Relaxed structures from a DFT study of Cu on Zr's site in ZrO2 (P21/c)

They can include metastable forms and reference structures, such as a clean host or a free molecule. Learned potentials proposed many of the starting structures, and made any amorphous part.

A periodic cell (CuO96Zr47, charge -1), relaxed in HSE06:
144
Lattice="-4.2653 -10.3944 -5.2491 4.2653 -10.3944 5.2491 -11.1837 5.1972 5.2491" pbc="T T T"
Zr -3.344 -10.212 -3.742
O -4.8 -8.958 -2.721
O -4.463 -11.701 -2.498
O -4.422 -6.506 -2.489
O -2.618 -14.706 -1.849
O -7.752 -9.495 -1.826
O -2.604 -9.53 -1.815
Cu -3.48 -7.955 -1.826
O -2.61 -4.31 -1.821
Zr -6.013 -10.572 -1.453
Zr -6.028 -5.443 -1.467
Zr -3.81 -13.211 -1.1
Zr -8.959 -8.019 -1.086
O -2.117 -7.058 -0.972
O -2.102 -17.286 -0.799
O -7.231 -12.085 -0.787
O -2.085 -12.116 -0.797
O -12.409 -6.909 -0.795
O -7.278 -6.908 -0.796
O -0.227 -19.536 -0.12
O -5.377 -14.341 -0.121
O -0.223 -14.332 -0.13
O -0.231 -9.154 -0.116
O -10.554 -9.137 -0.126
O -10.527 -3.933 -0.124
O -5.382 -3.871 -0.133
O -0.246 -3.944 -0.117
O -5.575 -9.247 0.026
O -4.882 -11.706 0.124
O -10.089 -6.46 0.123
O -5.054 -6.338 0.195
O -3.039 -13.911 0.783
O -8.255 -8.657 0.819
O -13.352 -3.486 0.806
O -8.201 -3.489 0.804
O -3.069 -3.451 0.807
O -3.075 -8.722 0.954
Zr -1.474 -7.647 1.047
Zr -1.345 -17.945 1.078
Zr -6.479 -12.774 1.103
Zr -1.349 -12.772 1.109
Zr -11.645 -7.594 1.091
Zr -6.439 -7.605 1.072
Zr -11.626 -2.386 1.089
Zr -6.481 -2.374 1.097
Zr -1.357 -2.364 1.11
Zr -4.235 -15.379 1.536
Zr 0.901 -15.353 1.514
Zr -9.391 -10.171 1.526
Zr -4.278 -10.152 1.515
Zr 0.89 -10.168 1.532
Zr -9.381 -4.991 1.535
Zr -4.27 -4.975 1.518
Zr 0.857 -5.002 1.515
Zr -4.23 0.227 1.533
O -7.69 -11.283 1.835
O -2.546 -11.316 1.848
O -12.833 -6.095 1.835
O -2.527 -6.044 1.777
O -7.685 -0.883 1.827
O -2.498 -0.837 1.828
O -2.505 -16.485 1.853
O -7.699 -6.1 1.853
O -5.811 -14.271 2.501
O -0.665 -14.264 2.502
O -10.976 -9.064 2.499
O -0.678 -9.059 2.505
O -10.97 -3.869 2.506
O -5.827 -3.856 2.509
O -0.677 -3.845 2.506
O -5.819 1.331 2.504
O -5.834 -9.051 2.578
O -5.366 -16.933 2.747
O -10.527 -11.736 2.741
O -0.204 -11.727 2.747
O -0.221 -6.527 2.744
O -10.509 -1.341 2.728
O -5.349 -1.333 2.745
O -5.382 -11.751 2.752
O -10.514 -6.54 2.752
O -5.35 -6.533 2.775
O -8.65 -14.708 3.427
O -3.487 -14.713 3.431
O -8.659 -9.523 3.44
O 1.658 -9.489 3.416
O -8.65 -4.307 3.43
O -3.494 -4.309 3.438
O -8.651 0.882 3.424
O -3.532 -9.557 3.492
Zr -6.933 -15.817 3.724
Zr -12.092 -10.604 3.703
Zr -6.925 -10.612 3.729
Zr -1.8 -10.61 3.722
Zr -12.069 -5.424 3.736
Zr -6.932 -5.427 3.716
Zr -1.784 -5.418 3.712
Zr -12.105 -0.239 3.702
Zr -6.933 -0.222 3.719
Zr -9.843 -13.21 4.15
Zr -4.682 -13.222 4.15
Zr 0.455 -13.2 4.148
Zr 0.442 -8.004 4.136
Zr -9.838 -8.015 4.151
Zr -4.696 -8.023 4.164
Zr -9.86 -2.818 4.151
Zr -4.68 -2.815 4.154
Zr -9.856 2.362 4.159
O -8.128 -12.12 4.448
O -2.961 -6.922 4.439
O -2.977 -12.115 4.463
O 2.171 -12.093 4.455
O -8.13 -6.908 4.468
O -8.143 -1.707 4.45
O -1.105 -9.116 5.132
O -6.258 -3.93 5.129
O -6.275 -9.133 5.164
O -11.035 -1.272 5.327
O -10.954 -11.656 5.364
O -5.8 -11.657 5.367
O -0.651 -11.633 5.371
O -10.951 -6.466 5.376
O -5.806 -6.459 5.383
O -0.641 -6.463 5.377
O -5.808 -1.262 5.366
O -10.951 3.921 5.369
O 1.233 -8.677 6.041
O -9.094 -3.484 6.04
O -9.101 1.696 6.044
O -9.093 -8.665 6.057
O -3.945 -8.666 6.073
O -3.935 -3.48 6.052
Zr -2.218 -7.579 6.349
Zr -7.38 -2.379 6.34
Zr -7.372 -7.573 6.358
Zr -5.137 -10.175 6.78
Zr -5.133 -4.975 6.774
O -8.562 -11.264 7.039
O -8.574 -6.078 7.082
O -3.419 -6.079 7.074
O -8.594 -0.897 7.063
O -6.72 -9.071 7.77
O -6.706 -3.863 7.75
O -6.25 -6.538 7.998
Zr -7.821 -5.413 8.968

A periodic cell (CuO96Zr47, charge -2, net moment 1 μB), relaxed in HSE06:
144
Lattice="-4.2653 -10.3944 -5.2491 4.2653 -10.3944 5.2491 -11.1837 5.1972 5.2491" pbc="T T T"
Zr -3.356 -10.183 -3.707
O -4.92 -9.046 -2.763
O -4.468 -11.729 -2.503
O -4.485 -6.469 -2.545
O -2.616 -14.717 -1.838
O -2.589 -9.582 -1.837
O -7.765 -9.503 -1.824
O -2.613 -4.301 -1.828
Cu -3.518 -7.928 -1.677
Zr -5.993 -10.545 -1.484
Zr -6.025 -5.448 -1.497
Zr -3.81 -13.215 -1.1
Zr -8.959 -8.019 -1.09
O -2.062 -6.958 -0.862
O -2.101 -17.295 -0.794
O -7.229 -12.082 -0.788
O -2.075 -12.146 -0.805
O -12.4 -6.919 -0.809
O -7.279 -6.907 -0.799
O -0.221 -19.527 -0.13
O -5.382 -14.335 -0.121
O -0.224 -14.343 -0.124
O -10.549 -9.139 -0.127
O -0.22 -9.147 -0.118
O -10.528 -3.934 -0.126
O -5.384 -3.872 -0.139
O -0.244 -3.94 -0.112
O -5.563 -9.23 0.019
O -4.875 -11.692 0.115
O -10.085 -6.458 0.118
O -5.044 -6.341 0.182
O -3.045 -13.909 0.788
O -8.253 -8.654 0.818
O -13.347 -3.485 0.797
O -8.203 -3.488 0.799
O -3.063 -3.466 0.798
O -3.052 -8.721 0.946
Zr -1.45 -7.614 1.046
Zr -1.338 -17.967 1.107
Zr -6.475 -12.76 1.092
Zr -1.347 -12.77 1.106
Zr -11.64 -7.59 1.093
Zr -6.438 -7.599 1.066
Zr -11.634 -2.38 1.096
Zr -6.485 -2.377 1.091
Zr -1.352 -2.365 1.111
Zr -4.243 -15.378 1.534
Zr 0.885 -15.373 1.527
Zr -9.392 -10.166 1.527
Zr 0.889 -10.168 1.53
Zr -4.266 -10.138 1.505
Zr -9.385 -4.992 1.536
Zr -4.271 -4.974 1.513
Zr 0.874 -4.999 1.52
Zr -4.234 0.223 1.532
O -2.558 -16.509 1.845
O -7.689 -11.277 1.834
O -2.543 -11.311 1.843
O -12.826 -6.107 1.807
O -7.695 -6.094 1.847
O -2.538 -6.048 1.808
O -7.688 -0.882 1.825
O -2.529 -0.872 1.831
O -5.821 -14.265 2.501
O -0.673 -14.241 2.501
O -10.976 -9.066 2.504
O -0.666 -9.065 2.51
O -10.964 -3.863 2.502
O -5.825 -3.857 2.502
O -0.677 -3.858 2.507
O -5.826 1.331 2.502
O -5.831 -9.046 2.571
O -5.374 -16.933 2.745
O -10.516 -11.736 2.74
O -5.379 -11.746 2.748
O -0.201 -11.72 2.749
O -10.504 -6.544 2.743
O -0.222 -6.53 2.746
O -10.508 -1.337 2.735
O -5.358 -1.336 2.744
O -5.351 -6.532 2.77
O -8.648 -14.708 3.422
O -3.491 -14.706 3.423
O -8.654 -9.516 3.437
O 1.666 -9.488 3.415
O -8.643 -4.305 3.425
O -3.496 -4.304 3.438
O -8.652 0.879 3.428
O -3.529 -9.549 3.485
Zr -6.935 -15.814 3.723
Zr -12.088 -10.618 3.715
Zr -6.924 -10.61 3.726
Zr -1.796 -10.607 3.718
Zr -12.1 -5.417 3.718
Zr -6.931 -5.425 3.713
Zr -1.785 -5.419 3.714
Zr -12.102 -0.246 3.731
Zr -6.933 -0.223 3.719
Zr -4.686 -13.222 4.146
Zr 0.455 -13.203 4.144
Zr 0.447 -8.009 4.14
Zr -9.842 -13.211 4.151
Zr -9.845 -8.013 4.157
Zr -4.699 -8.022 4.162
Zr -9.857 -2.817 4.156
Zr -4.669 -2.806 4.153
Zr -9.856 2.37 4.16
O -8.125 -12.113 4.449
O -2.973 -6.918 4.445
O -8.128 -1.715 4.448
O -2.981 -12.111 4.459
O 2.169 -12.088 4.459
O -8.132 -6.905 4.464
O -1.119 -9.117 5.129
O -6.25 -3.93 5.125
O -6.275 -9.134 5.158
O -10.949 -11.666 5.355
O -5.801 -11.656 5.37
O -0.657 -11.634 5.369
O -10.95 -6.47 5.382
O -5.809 -6.46 5.381
O -0.653 -6.461 5.372
O -10.946 -1.265 5.355
O -5.802 -1.259 5.368
O -10.953 3.925 5.372
O 1.214 -8.686 6.037
O -9.077 -3.495 6.038
O -9.093 1.695 6.042
O -9.091 -8.671 6.053
O -3.948 -8.667 6.072
O -3.933 -3.474 6.054
Zr -2.222 -7.579 6.347
Zr -7.372 -2.381 6.339
Zr -7.381 -7.574 6.358
Zr -5.142 -10.173 6.784
Zr -5.132 -4.973 6.77
O -8.566 -11.272 7.056
O -8.574 -6.082 7.086
O -3.42 -6.076 7.068
O -8.577 -0.899 7.07
O -6.701 -3.861 7.746
O -6.704 -9.051 7.764
O -6.245 -6.527 8
Zr -7.815 -5.413 8.975

A periodic cell (CuO96Zr47, charge -3), relaxed in HSE06:
144
Lattice="-4.2653 -10.3944 -5.2491 4.2653 -10.3944 5.2491 -11.1837 5.1972 5.2491" pbc="T T T"
Zr -3.374 -10.197 -3.734
O -4.956 -9.073 -2.708
O -4.5 -11.71 -2.462
O -4.481 -6.553 -2.51
O -2.609 -14.677 -1.839
O -7.776 -9.507 -1.816
O -2.604 -9.504 -1.835
O -2.638 -4.366 -1.818
Zr -6.059 -10.617 -1.515
Zr -6.035 -5.41 -1.535
Zr -3.82 -13.206 -1.103
Zr -8.96 -8.011 -1.093
Zr -3.81 -8.031 -1.101
O -2.106 -17.278 -0.771
O -7.262 -12.105 -0.791
O -2.122 -12.082 -0.783
O -12.367 -6.917 -0.805
O -7.238 -6.911 -0.803
O -2.098 -6.931 -0.799
O -5.386 -14.314 -0.13
O -0.246 -14.322 -0.123
O -10.517 -9.137 -0.12
O -5.395 -9.133 -0.106
O -0.218 -9.134 -0.12
O -0.231 -3.965 -0.118
O -10.506 -3.941 -0.122
O -5.392 -3.935 -0.117
O -0.171 -19.455 -0.01
O -4.94 -11.658 0.139
O -10.055 -6.465 0.127
O -4.915 -6.463 0.106
O -3.056 -13.884 0.79
O -8.204 -8.675 0.808
O -3.074 -8.696 0.794
O -13.287 -3.549 0.778
O -8.203 -3.471 0.81
O -3.065 -3.507 0.821
Zr -1.322 -17.991 1.095
Zr -6.517 -12.79 1.099
Zr -1.333 -12.767 1.098
Zr -11.653 -7.581 1.091
Zr -6.489 -7.576 1.093
Zr -1.341 -7.593 1.101
Zr -11.648 -2.39 1.093
Zr -6.484 -2.37 1.095
Zr -1.332 -2.346 1.053
Zr -4.243 -15.369 1.528
Zr 0.903 -15.371 1.519
Zr -9.411 -10.176 1.539
Zr -4.264 -10.183 1.54
Zr -9.401 -4.979 1.527
Zr -4.255 -4.977 1.515
Zr 0.906 -4.962 1.512
Zr -4.255 0.231 1.529
Zr 0.989 -10.184 1.564
O -2.537 -16.466 1.835
O -7.692 -11.282 1.829
O -2.564 -11.303 1.839
O -7.671 -6.061 1.796
O -2.545 -6.094 1.824
O -7.692 -0.872 1.815
O -2.561 -0.888 1.845
O -12.811 -6.097 1.852
O -0.674 -14.265 2.49
O -5.804 -14.25 2.504
O -5.835 -9.059 2.507
O -10.965 -9.036 2.509
O -0.794 -9.049 2.499
O -10.963 -3.863 2.507
O -5.822 -3.861 2.499
O -0.669 -3.855 2.499
O -5.828 1.348 2.507
O -0.223 -11.732 2.741
O -10.487 -6.519 2.75
O -5.358 -6.542 2.718
O -0.217 -6.521 2.74
O -10.508 -1.339 2.747
O -5.378 -1.332 2.748
O -5.338 -16.927 2.754
O -10.509 -11.666 2.77
O -5.375 -11.73 2.76
O -8.609 -14.707 3.425
O -3.49 -14.697 3.432
O -8.649 -9.52 3.422
O -3.52 -9.524 3.43
O 1.517 -9.425 3.369
O -8.646 -4.32 3.424
O -3.505 -4.316 3.42
O -8.657 0.909 3.404
Zr -6.93 -15.815 3.718
Zr -12.087 -10.613 3.735
Zr -6.945 -10.623 3.739
Zr -1.77 -10.598 3.71
Zr -12.07 -5.42 3.732
Zr -6.929 -5.427 3.715
Zr -1.788 -5.409 3.713
Zr -12.079 -0.227 3.727
Zr -6.961 -0.203 3.717
Zr -9.87 -13.259 4.144
Zr 0.435 -8.008 4.14
Zr -9.903 2.458 4.13
Zr -4.686 -13.204 4.158
Zr 0.508 -13.198 4.164
Zr -9.832 -8.009 4.158
Zr -4.707 -8.014 4.152
Zr -9.838 -2.819 4.158
Zr -4.706 -2.83 4.162
Cu 2.982 -10.422 4.272
O -8.088 -6.967 4.374
O -2.978 -6.918 4.434
O -8.13 -1.696 4.434
O 2.191 -12.222 4.46
O -8.135 -12.111 4.454
O -2.978 -12.101 4.457
O -6.253 -9.147 5.131
O -1.129 -9.127 5.14
O -6.277 -3.936 5.106
O -5.799 -6.446 5.306
O -5.804 -11.664 5.377
O -10.951 -11.64 5.372
O -0.651 -11.647 5.371
O -10.976 -6.479 5.352
O -0.683 -6.427 5.379
O -10.952 -1.275 5.37
O -5.802 -1.263 5.378
O -10.782 3.79 5.524
O -9.088 -8.712 6.036
O -3.943 -8.67 6.042
O -9.072 -3.456 6.026
O -3.934 -3.499 6.03
O -9.034 1.654 6.026
O 1.19 -8.662 6.07
Zr -2.236 -7.559 6.348
Zr -7.368 -7.532 6.379
Zr -7.359 -2.375 6.365
Zr -5.152 -10.154 6.789
Zr -5.196 -5.003 6.819
O -8.595 -6.112 6.878
O -8.581 -11.313 7.08
O -3.375 -6.05 7.059
O -8.58 -0.898 7.098
O -6.576 -3.733 7.695
O -6.76 -9.094 7.764
O -6.058 -6.636 7.853

A periodic cell (CuO96Zr47, charge -1), relaxed in DD-r2SCAN (20.6% exact exchange):
144
Lattice="-4.2734 -10.3983 -5.2344 4.2734 -10.3983 5.2344 -11.1317 5.1992 5.2344" pbc="T T T"
Zr -3.352 -10.218 -3.732
O -4.805 -8.962 -2.705
O -4.45 -11.709 -2.5
O -4.408 -6.518 -2.488
O -2.634 -14.736 -1.824
O -7.753 -9.524 -1.803
O -2.627 -9.546 -1.777
Cu -3.481 -7.965 -1.815
O -2.628 -4.334 -1.795
Zr -5.996 -10.569 -1.457
Zr -6.008 -5.44 -1.467
Zr -3.803 -13.21 -1.099
Zr -8.935 -8.016 -1.084
O -2.108 -7.08 -0.985
O -2.079 -17.318 -0.82
O -7.194 -12.112 -0.81
O -2.064 -12.141 -0.819
O -12.358 -6.934 -0.815
O -7.238 -6.933 -0.819
O -0.234 -19.542 -0.113
O -5.367 -14.346 -0.115
O -0.231 -14.336 -0.125
O -0.241 -9.155 -0.109
O -10.528 -9.14 -0.12
O -10.504 -3.936 -0.118
O -5.371 -3.874 -0.128
O -0.253 -3.945 -0.113
O -5.554 -9.25 0.021
O -4.86 -11.705 0.115
O -10.051 -6.459 0.114
O -5.022 -6.339 0.181
O -3.043 -13.888 0.801
O -8.236 -8.638 0.833
O -13.33 -3.459 0.828
O -8.191 -3.463 0.822
O -3.075 -3.42 0.827
O -3.102 -8.669 1.004
Zr -1.466 -7.649 1.046
Zr -1.333 -17.957 1.076
Zr -6.453 -12.782 1.097
Zr -1.337 -12.779 1.103
Zr -11.606 -7.599 1.087
Zr -6.405 -7.609 1.063
Zr -11.587 -2.39 1.087
Zr -6.456 -2.38 1.092
Zr -1.345 -2.369 1.103
Zr -4.216 -15.389 1.531
Zr 0.904 -15.363 1.509
Zr -9.356 -10.176 1.519
Zr -4.261 -10.16 1.51
Zr 0.892 -10.174 1.526
Zr -9.348 -4.997 1.529
Zr -4.249 -4.981 1.51
Zr 0.861 -5.008 1.508
Zr -4.212 0.224 1.526
O -2.486 -6.009 1.747
O -2.469 -16.463 1.823
O -7.643 -11.264 1.809
O -2.51 -11.284 1.814
O -12.773 -6.067 1.808
O -7.651 -6.078 1.824
O -7.636 -0.855 1.796
O -2.459 -0.805 1.794
O -5.79 -14.272 2.499
O -0.659 -14.266 2.499
O -10.94 -9.063 2.496
O -0.674 -9.06 2.503
O -10.937 -3.867 2.505
O -5.806 -3.854 2.506
O -0.67 -3.843 2.504
O -5.799 1.336 2.502
O -5.814 -9.051 2.571
O -5.331 -16.939 2.731
O -5.346 -11.755 2.735
O -10.477 -11.741 2.725
O -0.186 -11.734 2.73
O -10.467 -6.542 2.736
O -0.202 -6.532 2.726
O -10.461 -1.342 2.713
O -5.315 -1.334 2.728
O -5.314 -6.535 2.756
O -8.629 -14.737 3.437
O -3.479 -14.743 3.441
O -8.636 -9.548 3.45
O 1.649 -9.517 3.427
O -8.63 -4.333 3.44
O -3.488 -4.335 3.449
O -8.629 0.859 3.433
O -3.532 -9.595 3.512
Zr -6.896 -15.816 3.712
Zr -12.04 -10.602 3.692
Zr -6.888 -10.61 3.718
Zr -1.779 -10.606 3.712
Zr -12.02 -5.416 3.724
Zr -6.894 -5.423 3.703
Zr -1.761 -5.412 3.7
Zr -12.059 -0.235 3.693
Zr -6.895 -0.215 3.706
Zr -9.799 -13.208 4.137
Zr -4.652 -13.221 4.136
Zr 0.468 -13.197 4.135
Zr -9.794 -8.011 4.137
Zr -4.665 -8.02 4.147
Zr 0.456 -8 4.123
Zr -9.816 -2.812 4.139
Zr -4.65 -2.809 4.14
Zr -9.812 2.369 4.144
O -8.07 -12.146 4.416
O -2.928 -12.149 4.424
O 2.203 -12.123 4.418
O -2.915 -6.951 4.399
O -8.072 -6.934 4.433
O -8.084 -1.73 4.414
O -1.089 -9.121 5.122
O -6.227 -3.932 5.119
O -6.243 -9.137 5.152
O -10.894 -11.656 5.342
O -5.754 -11.659 5.344
O -0.619 -11.633 5.347
O -10.976 -1.269 5.303
O -5.761 -1.258 5.342
O -10.89 3.929 5.345
O -10.891 -6.462 5.351
O -5.76 -6.458 5.358
O -0.61 -6.46 5.353
O 1.234 -8.652 6.045
O -9.062 -3.458 6.043
O -9.068 1.724 6.047
O -9.061 -8.643 6.06
O -3.929 -8.639 6.077
O -3.917 -3.455 6.054
Zr -7.325 -7.579 6.338
Zr -2.186 -7.585 6.33
Zr -7.331 -2.384 6.32
Zr -5.096 -10.182 6.758
Zr -5.093 -4.981 6.752
O -8.494 -11.244 7.001
O -8.504 -6.053 7.039
O -3.362 -6.053 7.03
O -8.523 -0.87 7.02
O -6.663 -3.86 7.734
O -6.678 -9.071 7.753
O -6.193 -6.541 7.966
Zr -7.761 -5.409 8.941

A periodic cell (CuO96Zr47, charge -2, net moment 1 μB), relaxed in DD-r2SCAN (20.6% exact exchange):
144
Lattice="-4.2734 -10.3983 -5.2344 4.2734 -10.3983 5.2344 -11.1317 5.1992 5.2344" pbc="T T T"
Zr -3.364 -10.188 -3.695
O -4.923 -9.046 -2.745
O -4.458 -11.736 -2.504
O -4.472 -6.479 -2.541
O -2.633 -14.748 -1.811
O -2.613 -9.602 -1.801
O -7.767 -9.531 -1.8
O -2.63 -4.326 -1.802
Cu -3.524 -7.937 -1.657
Zr -5.981 -10.545 -1.484
Zr -6.007 -5.445 -1.495
Zr -3.803 -13.215 -1.098
Zr -8.936 -8.016 -1.087
O -2.048 -6.983 -0.875
O -2.079 -17.327 -0.814
O -2.053 -12.174 -0.826
O -7.195 -12.11 -0.808
O -12.35 -6.944 -0.827
O -7.241 -6.932 -0.819
O -0.228 -19.535 -0.122
O -5.373 -14.341 -0.114
O -0.232 -14.349 -0.117
O -10.524 -9.143 -0.119
O -0.23 -9.149 -0.11
O -10.505 -3.938 -0.118
O -5.374 -3.878 -0.132
O -0.251 -3.942 -0.106
O -5.543 -9.234 0.015
O -4.856 -11.693 0.108
O -10.048 -6.458 0.111
O -5.013 -6.345 0.169
O -3.05 -13.886 0.807
O -8.235 -8.636 0.832
O -13.324 -3.46 0.817
O -8.194 -3.464 0.818
O -3.07 -3.439 0.818
O -3.075 -8.676 0.985
Zr -1.442 -7.618 1.045
Zr -1.326 -17.979 1.105
Zr -6.452 -12.77 1.089
Zr -1.337 -12.779 1.101
Zr -11.602 -7.595 1.091
Zr -6.407 -7.604 1.058
Zr -11.595 -2.386 1.094
Zr -6.461 -2.382 1.088
Zr -1.341 -2.371 1.107
Zr -4.226 -15.388 1.53
Zr 0.888 -15.385 1.523
Zr -9.359 -10.172 1.522
Zr 0.891 -10.176 1.525
Zr -4.25 -10.147 1.5
Zr -9.354 -4.999 1.531
Zr -4.251 -4.981 1.506
Zr 0.877 -5.005 1.515
Zr -4.217 0.219 1.526
O -2.523 -16.487 1.816
O -7.643 -11.259 1.81
O -2.509 -11.283 1.811
O -12.765 -6.077 1.782
O -7.648 -6.073 1.82
O -2.499 -6.016 1.781
O -7.641 -0.856 1.797
O -2.495 -0.846 1.801
O -5.802 -14.267 2.5
O -0.669 -14.245 2.499
O -10.942 -9.066 2.502
O -0.663 -9.066 2.509
O -10.931 -3.862 2.503
O -5.805 -3.856 2.5
O -0.67 -3.856 2.507
O -5.807 1.335 2.501
O -5.812 -9.048 2.565
O -5.34 -16.941 2.731
O -5.345 -11.751 2.733
O -10.467 -11.741 2.726
O -0.184 -11.728 2.734
O -10.458 -6.547 2.729
O -0.204 -6.535 2.73
O -10.46 -1.339 2.721
O -5.325 -1.338 2.729
O -5.316 -6.536 2.752
O -8.627 -14.737 3.433
O -3.485 -14.736 3.433
O -8.632 -9.541 3.446
O 1.656 -9.517 3.427
O -8.623 -4.331 3.436
O -8.63 0.856 3.439
O -3.528 -9.585 3.502
O -3.491 -4.331 3.45
Zr -6.899 -15.814 3.713
Zr -12.037 -10.616 3.705
Zr -6.888 -10.609 3.716
Zr -1.776 -10.604 3.708
Zr -12.052 -5.409 3.709
Zr -6.895 -5.422 3.702
Zr -1.764 -5.414 3.704
Zr -12.055 -0.243 3.722
Zr -6.897 -0.216 3.708
Zr -9.799 -13.21 4.139
Zr -4.657 -13.221 4.134
Zr 0.468 -13.202 4.132
Zr -9.802 -8.01 4.144
Zr -4.669 -8.021 4.147
Zr 0.461 -8.006 4.128
Zr -9.814 -2.812 4.144
Zr -4.641 -2.802 4.14
Zr -9.813 2.377 4.147
O -8.068 -12.14 4.418
O -2.935 -12.143 4.422
O 2.2 -12.119 4.423
O -8.074 -6.932 4.431
O -2.929 -6.947 4.408
O -8.07 -1.739 4.413
O -6.244 -9.139 5.147
O -1.102 -9.122 5.12
O -6.22 -3.934 5.116
O -10.89 -11.667 5.334
O -5.757 -11.658 5.348
O -0.626 -11.636 5.346
O -10.888 -1.262 5.333
O -5.757 -1.256 5.345
O -10.892 -6.468 5.359
O -5.763 -6.46 5.357
O -0.624 -6.461 5.35
O -10.893 3.932 5.35
O 1.216 -8.663 6.041
O -9.046 -3.47 6.042
O -9.062 1.723 6.047
O -9.06 -8.65 6.057
O -3.932 -8.643 6.076
O -3.917 -3.45 6.057
Zr -7.334 -7.582 6.34
Zr -2.19 -7.587 6.329
Zr -7.324 -2.385 6.32
Zr -5.102 -10.18 6.763
Zr -5.093 -4.98 6.75
O -8.498 -11.253 7.019
O -8.504 -6.059 7.045
O -3.365 -6.052 7.026
O -8.507 -0.873 7.028
O -6.663 -9.053 7.748
O -6.659 -3.86 7.731
O -6.189 -6.532 7.97
Zr -7.757 -5.409 8.95

A periodic cell (CuO96Zr47, charge -3), relaxed in DD-r2SCAN (20.6% exact exchange):
144
Lattice="-4.2734 -10.3983 -5.2344 4.2734 -10.3983 5.2344 -11.1317 5.1992 5.2344" pbc="T T T"
Zr -3.379 -10.203 -3.725
O -4.958 -9.074 -2.695
O -4.489 -11.717 -2.463
O -4.469 -6.558 -2.509
O -2.627 -14.709 -1.809
O -7.777 -9.535 -1.789
O -2.621 -9.533 -1.806
O -2.656 -4.395 -1.787
Zr -6.045 -10.617 -1.51
Zr -6.02 -5.407 -1.53
Zr -3.814 -13.205 -1.099
Zr -8.939 -8.009 -1.09
Zr -3.804 -8.028 -1.097
O -2.082 -17.315 -0.795
O -7.226 -12.134 -0.808
O -2.098 -12.113 -0.802
O -2.075 -6.96 -0.82
O -12.318 -6.943 -0.82
O -7.202 -6.938 -0.82
O -5.377 -14.322 -0.122
O -0.25 -14.331 -0.115
O -10.493 -9.142 -0.112
O -5.386 -9.139 -0.099
O -0.224 -9.14 -0.112
O -0.235 -3.967 -0.109
O -10.483 -3.944 -0.115
O -5.383 -3.939 -0.109
O -0.177 -19.468 -0.01
O -4.916 -11.661 0.133
O -10.018 -6.463 0.12
O -4.892 -6.462 0.101
O -3.06 -13.863 0.811
O -8.194 -8.651 0.83
O -3.079 -8.672 0.814
O -13.264 -3.521 0.802
O -3.072 -3.474 0.841
O -8.194 -3.447 0.831
Zr -1.323 -2.349 1.047
Zr -1.313 -18.007 1.091
Zr -6.492 -12.8 1.098
Zr -1.322 -12.777 1.095
Zr -11.612 -7.587 1.09
Zr -6.464 -7.582 1.093
Zr -1.33 -7.6 1.098
Zr -11.606 -2.394 1.09
Zr -6.458 -2.377 1.093
Zr -4.224 -15.381 1.523
Zr 0.905 -15.382 1.516
Zr -9.378 -10.185 1.535
Zr -4.246 -10.191 1.536
Zr -9.367 -4.985 1.524
Zr -4.236 -4.981 1.511
Zr 0.907 -4.97 1.51
Zr -4.237 0.226 1.524
Zr 0.995 -10.192 1.56
O -2.503 -16.448 1.808
O -7.643 -11.259 1.802
O -2.531 -11.282 1.813
O -12.751 -6.075 1.826
O -2.51 -6.069 1.796
O -7.623 -6.036 1.771
O -2.528 -0.864 1.819
O -7.642 -0.848 1.79
O -5.784 -14.254 2.504
O -0.668 -14.267 2.491
O -5.814 -9.06 2.508
O -10.93 -9.038 2.51
O -0.785 -9.046 2.497
O -10.927 -3.861 2.506
O -5.802 -3.86 2.501
O -0.665 -3.852 2.498
O -5.808 1.351 2.507
O -5.307 -16.935 2.739
O -5.341 -11.737 2.746
O -0.202 -11.739 2.724
O -10.439 -6.525 2.736
O -5.323 -6.545 2.706
O -0.196 -6.526 2.726
O -10.459 -1.341 2.734
O -5.341 -1.335 2.734
O -10.46 -11.675 2.755
O -8.589 -14.734 3.438
O -3.483 -14.729 3.444
O -8.631 -9.552 3.438
O -3.511 -9.551 3.442
O 1.502 -9.479 3.393
O -8.627 -4.35 3.443
O -3.496 -4.341 3.43
O -8.632 0.886 3.416
Zr -6.895 -15.816 3.707
Zr -12.035 -10.611 3.725
Zr -6.909 -10.622 3.73
Zr -1.748 -10.597 3.7
Zr -12.02 -5.416 3.723
Zr -6.895 -5.425 3.71
Zr -1.764 -5.406 3.703
Zr -12.029 -0.22 3.717
Zr -6.921 -0.199 3.707
Zr -9.831 -13.259 4.135
Zr -4.657 -13.204 4.146
Zr -9.787 -8.006 4.147
Zr -4.677 -8.012 4.14
Zr 0.455 -8.014 4.127
Zr -9.794 -2.814 4.147
Zr -9.857 2.46 4.121
Zr 0.527 -13.194 4.15
Cu 3.035 -10.443 4.199
Zr -4.676 -2.827 4.151
O -8.023 -7.004 4.334
O 2.229 -12.25 4.417
O -8.075 -12.14 4.421
O -2.933 -12.13 4.423
O -2.935 -6.942 4.402
O -8.068 -1.724 4.399
O -6.222 -9.15 5.126
O -1.113 -9.132 5.132
O -6.247 -3.939 5.102
O -0.619 -11.649 5.348
O -10.913 -6.478 5.333
O -5.752 -6.447 5.29
O -10.893 -1.271 5.348
O -5.756 -11.665 5.355
O -10.89 -11.643 5.351
O -0.65 -6.429 5.357
O -5.756 -1.261 5.357
O -10.734 3.806 5.494
O -9.058 -8.681 6.048
O -3.923 -8.651 6.044
O -3.917 -3.477 6.035
O -9.05 -3.419 6.04
O -9.003 1.681 6.034
O 1.194 -8.642 6.074
Zr -2.203 -7.565 6.33
Zr -7.312 -2.382 6.35
Zr -7.317 -7.541 6.361
Zr -5.109 -10.164 6.77
O -8.5 -6.062 6.813
Zr -5.162 -5.008 6.805
O -8.509 -11.287 7.038
O -3.327 -6.032 7.022
O -8.507 -0.869 7.056
O -6.713 -9.095 7.749
O -6.544 -3.738 7.686
O -6.011 -6.64 7.835
